Relaxed point defects in YTlTe2 (R-3m)

Each is one defect in a periodic cell, named by the atoms that it adds and removes. Nearby atoms may have rearranged, and its site needn't be the most stable one. Unless it was free, the lattice is the bulk crystal's, which may come from another functional.

One interstitial H atom (HTe24Tl12Y12, charge +1), loosely relaxed in r2SCAN+rVV10:
49
Lattice="-8.8281 2.5485 -8.0863 -2.207 -8.9196 -8.0863 -11.0352 1.2742 8.0863" pbc="T T T"
Tl -11.062 -3.783 -12.248
Te -6.644 -6.384 -9.867
Te -8.85 -2.563 -9.867
Te -13.25 -2.525 -9.88
Te -11.076 -6.386 -9.809
H -12.01 -6.964 -8.392
Y -17.677 -5.097 -8.117
Y -13.358 -4.963 -8.068
Y -11.043 -1.274 -8.11
Y -8.782 -5.071 -8.05
Te -8.845 -7.655 -6.367
Te -4.429 -7.649 -6.364
Te -19.876 -3.83 -6.357
Te -11.052 -3.834 -6.37
Te -13.255 -0.009 -6.364
Te -8.84 -0.011 -6.363
Te -15.514 -3.796 -6.319
Te -6.604 -3.813 -6.347
Tl -6.602 1.232 -4.161
Tl -6.636 -6.377 -4.068
Tl -8.841 -2.558 -4.068
Tl -13.243 -2.55 -4.059
Tl -4.395 -2.536 -4.072
Tl -11.094 1.244 -4.125
Tl -15.451 1.274 -4.06
Tl -15.451 -6.374 -4.03
Tl -11.028 -6.365 -4.044
Tl -17.696 -2.568 -4.014
Te -13.249 -5.102 -1.777
Te -8.835 -5.101 -1.778
Te -15.458 -1.281 -1.78
Te -11.024 -1.273 -1.766
Te -6.612 -1.292 -1.787
Te -2.211 -1.275 -1.771
Te -17.662 2.544 -1.776
Te -13.238 2.556 -1.764
Y -13.262 -0.013 -0.052
Y -15.453 -3.831 -0.033
Y -11.047 -3.841 -0.033
Y -6.63 -3.831 -0.03
Y -8.778 -0.15 0.018
Y -17.666 0 -0.033
Y -4.418 -0.007 -0.022
Te -13.243 -2.555 1.733
Te -15.455 1.276 1.732
Te -11.008 1.299 1.654
Te -8.837 -2.611 1.759
Tl -11.039 -1.27 4.055
Y -11.046 1.268 8.063

One interstitial H atom (HTe46Tl23Y23, charge -1), relaxed in r2SCAN+rVV10:
93
Lattice="-13.2422 2.5485 -8.0863 -11.0352 -11.4681 0 -13.2422 5.0969 8.0863" pbc="T T T"
Y -13.229 2.542 -8.074
Te -13.205 -0.024 -6.378
Te -22.062 -7.66 -6.32
Te -26.48 -7.642 -6.336
Te -19.859 -3.805 -6.317
Te -17.649 0.004 -6.346
Tl -28.694 -6.273 -4.071
Tl -19.94 1.228 -4.078
Tl -15.361 1.234 -4.076
Tl -17.718 -10.164 -4.008
Tl -24.297 -6.396 -3.987
Tl -19.874 -6.363 -4.021
Tl -15.457 -6.368 -4.032
Tl -26.507 -2.607 -4.001
Tl -22.042 -2.512 -3.99
Tl -17.654 -2.501 -3.99
Tl -13.291 -2.508 -4.007
Tl -11.041 1.257 -4.035
Te -17.66 2.55 -2.146
Te -19.899 -8.903 -1.72
Te -15.457 -8.908 -1.728
Te -30.869 -5.154 -1.678
Te -26.522 -5.171 -1.673
Te -22.079 -5.091 -1.722
Te -17.668 -5.072 -1.73
Te -13.267 -5.086 -1.74
Te -8.832 -5.11 -1.728
Te -28.704 -1.273 -1.721
Te -24.304 -1.297 -1.733
Te -11.048 -1.276 -1.724
Te -6.624 -1.268 -1.738
Te -19.833 -1.213 -1.673
Te -15.492 -1.197 -1.676
Te -26.469 2.547 -1.734
Te -21.994 2.545 -1.686
Te -13.311 2.546 -1.676
Y -8.817 -7.651 0.034
Y -22.128 -7.644 0.027
Y -17.677 -7.629 0.008
Y -13.248 -7.63 0.017
Y -33.067 -3.866 0.038
Y -24.313 -3.865 0.02
Y -28.693 -3.819 0.017
Y -19.858 -3.779 0.026
Y -15.473 -3.753 0.016
Y -11.059 -3.839 0.002
Y -6.622 -3.823 0
Y -30.913 -0.002 0.014
Y -26.486 0.004 0.014
Y -22.095 -0.014 0.012
Y -13.235 -0.004 0.032
Y -8.834 0.009 0.007
Y -4.413 0.006 0.009
Y -28.683 3.82 -0.007
Y -24.21 3.807 0.009
Y -17.664 0.332 0.074
Y -19.581 3.656 0.07
Y -15.742 3.651 0.068
H -17.657 2.547 0.58
Te -24.372 -6.426 1.723
Te -15.465 -6.326 1.712
Te -8.854 -2.565 1.711
Te -17.663 -2.449 1.725
Te -6.616 1.28 1.746
Te -21.984 5.045 1.735
Te -19.879 -6.361 1.752
Te -11.029 -6.376 1.773
Te -22.099 -2.576 1.756
Te -13.228 -2.57 1.778
Te -30.901 -2.53 1.771
Te -26.481 -2.531 1.762
Te -28.701 1.283 1.753
Te -24.303 1.277 1.767
Te -11.009 1.276 1.77
Te -19.997 1.196 1.873
Te -15.331 1.204 1.882
Te -17.66 5.235 1.878
Tl -22.123 -5.133 4.021
Tl -17.665 -5.089 4.044
Tl -17.667 2.545 4.024
Tl -26.438 -5.068 4.074
Tl -19.873 -1.353 4.067
Tl -24.277 -1.269 4.054
Tl -15.448 -1.331 4.072
Tl -10.994 -1.265 4.085
Tl -8.787 2.546 4.086
Tl -22.122 2.574 4.071
Tl -13.187 2.575 4.077
Te -17.663 -0.005 6.346
Te -15.447 3.828 6.347
Te -19.874 -3.855 6.374
Te -24.27 -3.812 6.379
Te -11.003 3.821 6.371
